Relaxed crystal structures

Cu3HfTe4 (P-43m), relaxed in rev-vdW-DF2:
{"group": "P-43m", "cell": {"a": 5.937}, "sites": [["Cu", "3c", 0, 0.5, 0.5], ["Hf", "1b", 0.5, 0.5, 0.5], ["Te", "4e", 0.2321, 0.2321, 0.2321]]}

Cu3HfTe4 (P21/m), relaxed in rev-vdW-DF2:
{"group": "P2_1/m", "cell": {"a": 14.386, "b": 4.046, "c": 6.74, "beta": 89.99}, "sites": [["Hf", "2e", 0.1256, 0.75, -0.0296], ["Cu", "2e", 0.5236, 0.25, 0.0976], ["Cu", "2e", 0.7931, 0.75, 0.3669], ["Cu", "2e", 0.2913, 0.75, 0.3897], ["Te", "2e", 0.8027, 0.75, 0.7598], ["Te", "2e", 0.0311, 0.25, 0.7354], ["Te", "2e", 0.2977, 0.75, 0.7772], ["Te", "2e", 0.5381, 0.25, 0.712]]}

Cu3HfTe4 (Pmc21), relaxed in rev-vdW-DF2:
{"group": "Pmc2_1", "cell": {"a": 3.997, "b": 6.711, "c": 14.619}, "sites": [["Hf", "2b", 0.5, 0.2309, 0.0833], ["Te", "2a", 0, 0.0037, -0.0118], ["Te", "2b", 0.5, 0.0337, 0.2574], ["Te", "2a", 0, 0.4814, 0.1816], ["Te", "2b", 0.5, 0.4894, 0.9266], ["Cu", "2a", 0, 0.6161, 0.0191], ["Cu", "2a", 0, 0.8915, 0.1585], ["Cu", "2b", 0.5, 0.6586, 0.2643]]}

Cu2TiTe3 (C2/m), relaxed in rev-vdW-DF2:
{"group": "C2/m", "cell": {"a": 19.79, "b": 3.981, "c": 7.12, "beta": 96.62}, "sites": [["Cu", "4i", 0.0458, 0, 0.152], ["Cu", "4i", 0.2862, 0, 0.5729], ["Ti", "4i", 0.3544, 0, 0.9392], ["Te", "4i", 0.0875, 0, 0.8249], ["Te", "4i", 0.2479, 0, 0.2071], ["Te", "4i", 0.4181, 0, 0.6296]]}

CuAsTe (Pnma), relaxed in rev-vdW-DF2:
{"group": "Pnma", "cell": {"a": 12.353, "b": 4.26, "c": 5.703}, "sites": [["Cu", "4c", 0.1638, 0.25, 0.11], ["As", "4c", 0.0182, 0.25, 0.3785], ["Te", "4c", 0.3352, 0.25, 0.3659]]}

CuAsTe (Pnma), relaxed in vdW-DF3-opt2:
{"group": "Pnma", "cell": {"a": 12.336, "b": 4.254, "c": 5.692}, "sites": [["Cu", "4c", 0.1639, 0.25, 0.11], ["As", "4c", 0.0183, 0.25, 0.3785], ["Te", "4c", 0.3351, 0.25, 0.3661]]}

CuNbTe2 (P21/m), relaxed in rev-vdW-DF2:
{"group": "P2_1/m", "cell": {"a": 6.739, "b": 3.81, "c": 7.308, "beta": 107.55}, "sites": [["Cu", "2e", 0.1071, 0.25, 0.0908], ["Nb", "2e", 0.326, 0.25, 0.5056], ["Te", "2e", 0.5107, 0.25, 0.2105], ["Te", "2e", 0.9958, 0.25, 0.7054]]}

CuNbTe2 (P63mc), relaxed in rev-vdW-DF2:
{"group": "P6_3mc", "cell": {"a": 3.818, "c": 14.677}, "sites": [["Nb", "2b", "1/3", "2/3", 0.25], ["Cu", "2b", "1/3", "2/3", 0.4607], ["Te", "2b", "1/3", "2/3", 0.631], ["Te", "2b", "1/3", "2/3", 0.8718]]}

Cu2ZrTe3 (C2/m), relaxed in rev-vdW-DF2:
{"group": "C2/m", "cell": {"a": 20.341, "b": 4.061, "c": 7.296, "beta": 98.19}, "sites": [["Cu", "4i", 0.0486, 0, 0.1482], ["Cu", "4i", 0.2867, 0, 0.5738], ["Zr", "4i", 0.3544, 0, 0.9473], ["Te", "4i", 0.0806, 0, 0.8144], ["Te", "4i", 0.2496, 0, 0.2165], ["Te", "4i", 0.4171, 0, 0.6328]]}
